Relaxed surfaces of Ir4AlZn3 (Im-3m)

Miller indices refer to the conventional cell with roughly a = 6.0 Å. A slab's termination, or an adsorbate's site, needn't be the most stable one. Unless it was free, the lattice is the bulk crystal's, which may come from another functional.

A (110) slab (3 Al, 12 Ir and 9 Zn atoms), relaxed in r2SCAN with the first 8 atoms held:
24
Lattice="5.1944 0 0 -1.7315 4.8973 0 0 0 24.9229" pbc="T T F"
Ir 0.866 1.224 11.401
Zn 3.463 1.224 11.401
Zn 0 3.673 11.401
Ir 2.597 3.673 11.401
Al 0 0 13.522
Ir 2.597 0 13.522
Ir -0.866 2.449 13.522
Zn 1.731 2.449 13.522
Zn 3.595 1.131 7.037
Zn -0.132 3.767 7.037
Ir 0.964 1.364 7.293
Ir 2.498 3.533 7.293
Zn 0 0 9.284
Ir 2.597 0 9.253
Ir -0.866 2.449 9.253
Al 1.731 2.449 9.385
Ir 0.857 1.212 15.64
Zn 3.457 1.228 15.622
Zn 0.006 3.669 15.622
Ir 2.606 3.685 15.64
Ir 2.597 0 17.691
Ir -0.866 2.449 17.691
Al 1.731 2.449 17.752
Zn 0 0 17.907

A (211) slab (5 Al, 20 Ir and 15 Zn atoms), relaxed in r2SCAN:
40
Lattice="5.1944 0 0 0 8.4824 0 0 0 26.5632" pbc="T T F"
Zn 5.066 2.138 7.193
Ir 2.482 2.004 7.409
Zn 3.366 4.271 8.27
Al 3.53 8.458 8.444
Ir 0.879 0.07 8.457
Ir 0.75 4.208 8.499
Zn 1.909 6.369 9.399
Ir 4.526 6.317 9.453
Ir 4.308 2.142 9.676
Zn 1.712 2.155 9.739
Ir 2.658 4.298 10.83
Ir 2.599 8.461 10.838
Zn 5.18 8.461 10.849
Al 0.037 4.236 10.884
Ir 0.936 6.367 12.039
Zn 3.535 6.379 12.019
Ir 0.851 2.115 12.096
Zn 3.447 2.13 12.056
Ir 4.329 0.004 13.282
Zn 1.731 4.247 13.282
Ir 4.329 4.254 13.282
Al 1.731 8.471 13.282
Zn 0.016 2.13 14.507
Ir 2.612 2.115 14.468
Ir 2.527 6.367 14.525
Zn 5.122 6.379 14.544
Al 3.425 4.236 15.68
Ir 0.805 4.298 15.733
Ir 0.864 8.461 15.726
Zn 3.477 8.461 15.715
Zn 1.751 2.155 16.824
Ir 4.349 2.142 16.887
Ir 4.132 6.317 17.11
Zn 1.554 6.369 17.165
Ir 2.584 0.07 18.107
Ir 2.713 4.208 18.064
Al 5.127 8.458 18.12
Zn 0.097 4.271 18.293
Ir 0.981 2.004 19.154
Zn 3.591 2.138 19.37

A (321) slab (7 Al, 28 Ir and 21 Zn atoms), relaxed in r2SCAN with the first 24 atoms held:
56
Lattice="5.1944 0 0 -1.7315 12.957 0 0 0 24.7396" pbc="T T F"
Ir 0.866 3.239 10.366
Zn 3.463 3.239 10.366
Zn 0 9.718 10.366
Ir 2.597 9.718 10.366
Zn 1.731 0.926 11.168
Ir 4.329 0.926 11.168
Ir 0.866 7.404 11.168
Al 3.463 7.404 11.168
Zn 1.731 5.09 11.969
Ir 4.329 5.09 11.969
Ir 0.866 11.569 11.969
Zn 3.463 11.569 11.969
Al 0 2.777 12.771
Ir 2.597 2.777 12.771
Ir -0.866 9.255 12.771
Zn 1.731 9.255 12.771
Ir 0.866 0.463 13.572
Zn 3.463 0.463 13.572
Zn 0 6.941 13.572
Ir 2.597 6.941 13.572
Ir 0.866 4.628 14.374
Zn 3.463 4.628 14.374
Al 0 11.106 14.374
Ir 2.597 11.106 14.374
Zn -0.304 12.505 7.141
Zn 3.274 6.043 7.16
Ir 0.685 5.906 7.37
Ir 2.299 12.427 7.439
Zn 3.523 10.096 7.879
Al 1.772 3.689 8.004
Ir 4.324 3.779 8.002
Ir 0.895 10.299 8.037
Ir 2.703 1.401 8.626
Zn 0.102 1.46 8.614
Zn 1.844 7.941 8.578
Ir -0.742 7.854 8.697
Ir 2.568 5.597 9.611
Ir -0.91 12.058 9.588
Zn -0.041 5.548 9.67
Al 1.684 12.024 9.708
Zn 1.806 2.311 15.092
Ir 4.397 2.305 15.121
Ir 0.91 8.785 15.141
Zn 3.517 8.785 15.068
Al 1.64 6.451 16.011
Ir 4.231 6.463 16.102
Ir 0.756 12.929 16.073
Zn 3.353 12.887 16.127
Ir 2.594 4.144 16.722
Ir -0.827 10.568 16.687
Zn -0.02 4.244 16.909
Zn 1.744 10.689 16.877
Ir 0.974 1.922 17.367
Ir 2.794 8.349 17.353
Al 3.578 1.892 17.457
Zn 0.209 8.327 17.586

A (310) slab (6 Al, 24 Ir and 18 Zn atoms), relaxed in r2SCAN with the first 16 atoms held:
48
Lattice="5.9979 0 0 -2.999 9.4836 0 0 0 24.7519" pbc="T T F"
Ir 1.499 0 10.953
Ir 4.498 0 10.953
Zn 0 4.742 10.953
Zn 2.999 4.742 10.953
Ir 1.499 2.845 11.902
Ir 4.498 2.845 11.902
Zn 0 7.587 11.902
Al 2.999 7.587 11.902
Zn 0 0.948 12.85
Zn 2.999 0.948 12.85
Ir -1.499 5.69 12.85
Ir 1.499 5.69 12.85
Al 0 3.793 13.798
Zn 2.999 3.793 13.798
Ir -1.499 8.535 13.798
Ir 1.499 8.535 13.798
Zn 2.999 2.711 7.243
Zn 0 2.632 7.311
Ir -1.395 7.66 7.344
Ir 1.395 7.66 7.344
Zn 2.999 5.718 7.895
Ir 1.558 0.829 8.128
Ir 4.439 0.829 8.128
Al 0 5.721 8.128
Ir 1.514 3.86 8.961
Ir 4.483 3.86 8.961
Zn 2.999 8.522 9.099
Zn 0 8.491 9.216
Zn 0 1.922 9.953
Al 2.999 1.908 9.97
Ir -1.527 6.587 10.007
Ir 1.527 6.587 10.007
Ir 1.488 1.964 14.765
Ir 4.51 1.964 14.765
Zn 0 6.623 14.787
Zn 2.999 6.623 14.783
Al 2.999 0.046 15.496
Zn 0 0.025 15.626
Ir -1.472 4.675 15.786
Ir 1.472 4.675 15.786
Ir -1.458 7.727 16.681
Ir 1.458 7.727 16.681
Zn 2.999 2.914 16.798
Zn 0 2.752 16.856
Al 2.999 5.923 17.306
Ir 1.664 0.798 17.378
Ir 4.334 0.798 17.378
Zn 0 5.836 17.497
